Relaxed surfaces of SrNiO3 (Pbca)

Miller indices refer to the conventional cell with roughly a = 10.7 Å, b = 9.3 Å, c = 4.8 Å. A slab's termination, or an adsorbate's site, needn't be the most stable one. Unless it was free, the lattice is the bulk crystal's, which may come from another functional.

A (101) slab (40 Ni, 120 O and 40 Sr atoms), relaxed in r2SCAN+U:
200
Lattice="9.3238 0 0 0 11.7324 0 0 0 37.1866" pbc="T T F"
O 7.913 9.091 7.546
O 3.815 6.198 7.574
Ni 2.459 11.327 7.691
O 6.601 9.59 7.86
O 7.953 1.362 8.196
O 1.769 9.784 8.236
Sr 4.002 8.508 8.323
Ni 2.595 5.507 8.53
O 5.52 2.54 8.727
O 3.814 11.013 8.741
Sr 0.543 2.704 8.754
Ni 7.063 8.143 8.872
O 3.074 3.827 9.126
O 1.622 0.512 9.162
Sr 5.632 4.904 9.229
O 7.756 3.684 9.326
Sr 8.436 11.023 9.26
Ni 7.005 2.051 9.549
O 1.035 5.074 9.502
O 7.787 6.603 9.51
O 5.616 7.68 9.916
Ni 2.324 10.616 9.893
O 3.098 6.146 10.169
O 6.281 0.302 10.27
Sr 3.999 1.623 10.334
Sr 0.731 7.458 10.493
O 7.713 8.84 10.471
O 3.037 9.026 10.556
Ni 2.352 4.511 10.7
O 8.436 1.468 10.805
O 0.896 10.165 10.975
Ni 6.988 7.201 11.087
O 6.254 2.575 11.303
O 1.592 2.896 11.262
O 3.001 11.309 11.477
Sr 8.47 4.038 11.618
Sr 5.443 10.004 11.551
O 6.258 5.608 11.667
Ni 6.98 0.984 11.827
O 3.728 3.979 11.849
Ni 2.299 9.701 12.133
O 8.383 6.727 12.216
O 1.598 5.134 12.309
O 7.695 11.079 12.486
Sr 0.738 0.7 12.555
Sr 3.887 6.582 12.567
O 6.24 7.854 12.677
O 1.588 8.096 12.742
Ni 2.285 3.503 12.899
O 5.536 0.479 12.959
O 3.71 9.236 13.25
Ni 6.942 6.235 13.296
O 7.669 1.617 13.486
O 2.975 1.874 13.52
Sr 5.39 3.091 13.651
Sr 8.497 9.011 13.695
O 1.574 10.353 13.712
O 7.647 4.625 13.891
O 0.846 3.011 14.004
Ni 6.955 0.008 14.052
Ni 2.285 8.738 14.348
O 5.511 5.743 14.369
O 2.979 4.12 14.522
Sr 0.722 5.614 14.735
O 6.23 10.116 14.668
Sr 3.842 11.472 14.779
O 7.64 6.873 14.895
O 2.992 7.125 14.929
Ni 2.263 2.513 15.109
O 8.365 11.242 15.187
O 0.86 8.248 15.434
Ni 6.928 5.244 15.489
O 6.23 0.637 15.674
O 1.561 0.89 15.724
Sr 8.491 2.144 15.85
Sr 5.383 8.022 15.852
O 2.989 9.374 15.94
O 6.215 3.63 16.052
O 3.689 2.018 16.224
Ni 6.936 10.757 16.258
Ni 2.277 7.746 16.543
O 8.354 4.751 16.567
O 1.555 3.137 16.734
Sr 3.832 4.614 16.924
O 7.649 9.132 16.865
Sr 0.717 10.482 16.983
O 6.216 5.872 17.083
O 1.566 6.13 17.109
Ni 2.27 1.527 17.316
O 5.51 10.254 17.368
O 3.695 7.252 17.63
Ni 6.93 4.242 17.674
O 7.639 11.376 17.883
O 2.98 11.633 17.92
Sr 8.488 7.021 18.028
Sr 5.375 1.154 18.058
O 1.559 8.372 18.133
O 7.645 2.631 18.246
O 0.847 1.027 18.429
Ni 6.933 9.761 18.453
Ni 2.271 6.745 18.733
O 5.509 3.747 18.758
O 2.984 2.143 18.941
Sr 0.713 3.62 19.129
O 6.221 8.135 19.054
Sr 3.826 9.485 19.159
O 7.642 4.873 19.267
O 2.977 5.13 19.303
Ni 2.268 0.532 19.512
O 8.357 9.255 19.556
O 0.849 6.253 19.818
Ni 6.932 3.247 19.87
O 6.228 10.376 20.078
O 1.554 10.634 20.104
Sr 5.379 6.025 20.203
Sr 8.494 0.16 20.262
O 2.987 7.374 20.321
O 6.217 1.637 20.452
O 3.692 0.023 20.62
Ni 6.939 8.76 20.643
Ni 2.274 5.75 20.928
O 8.351 2.756 20.962
O 1.553 1.144 21.134
O 7.651 7.133 21.246
Sr 3.829 2.63 21.337
Sr 0.721 8.485 21.335
O 6.223 3.884 21.462
O 1.568 4.138 21.513
Ni 2.266 11.263 21.698
O 5.522 8.258 21.753
O 3.703 5.265 22
Ni 6.925 2.261 22.077
O 7.654 9.381 22.257
O 2.978 9.634 22.292
Sr 8.504 5.035 22.408
O 1.568 6.39 22.519
Sr 5.384 10.893 22.451
O 7.641 0.654 22.664
Ni 6.947 7.769 22.838
O 0.849 10.764 22.817
Ni 2.293 4.766 23.134
O 5.508 1.763 23.182
O 2.985 0.149 23.295
Sr 0.728 1.683 23.535
O 6.236 6.153 23.474
Sr 3.835 7.496 23.492
O 7.637 2.901 23.667
O 3.007 3.157 23.701
O 8.372 7.27 23.937
Ni 2.28 10.271 23.89
O 0.874 4.295 24.227
Ni 6.947 1.271 24.288
O 6.25 8.411 24.444
O 1.578 8.653 24.509
Sr 5.4 4.074 24.632
Sr 8.549 9.925 24.62
O 3.033 5.427 24.7
O 6.26 11.373 24.878
O 3.721 9.78 24.971
Ni 6.961 6.806 25.054
O 8.39 0.795 25.337
Ni 2.318 3.79 25.359
O 1.596 10.898 25.519
Sr 3.808 0.736 25.568
Sr 0.781 6.503 25.635
O 7.663 5.197 25.709
O 6.254 1.879 25.925
O 1.593 2.2 25.884
Ni 2.326 9.305 26.099
O 5.557 6.342 26.212
O 3.774 3.306 26.382
Ni 7.014 0.264 26.487
O 7.699 7.48 26.63
O 3.051 7.667 26.715
Sr 5.393 9.048 26.694
Sr 8.661 3.151 26.853
O 1.619 4.472 26.917
O 7.76 10.36 27.018
Ni 6.986 5.89 27.293
O 0.954 8.827 27.27
Ni 2.343 2.723 27.638
O 3.125 9.903 27.677
O 5.697 11.433 27.685
O 3.094 1.09 27.86
Sr 3.774 5.484 27.927
O 6.284 4.262 28.025
Sr 0.97 11.603 27.958
O 7.736 0.947 28.061
Ni 2.401 8.363 28.314
Sr 5.205 2.07 28.433
O 8.476 5.494 28.445
O 0.859 2.234 28.459
Ni 7.257 11 28.657
Sr 8.664 7.998 28.863
O 3.291 3.412 28.991
O 6.431 6.722 28.951
O 1.939 6.916 29.326
Ni 7.121 5.18 29.495
O 3.251 7.415 29.641
O 8.477 10.308 29.612
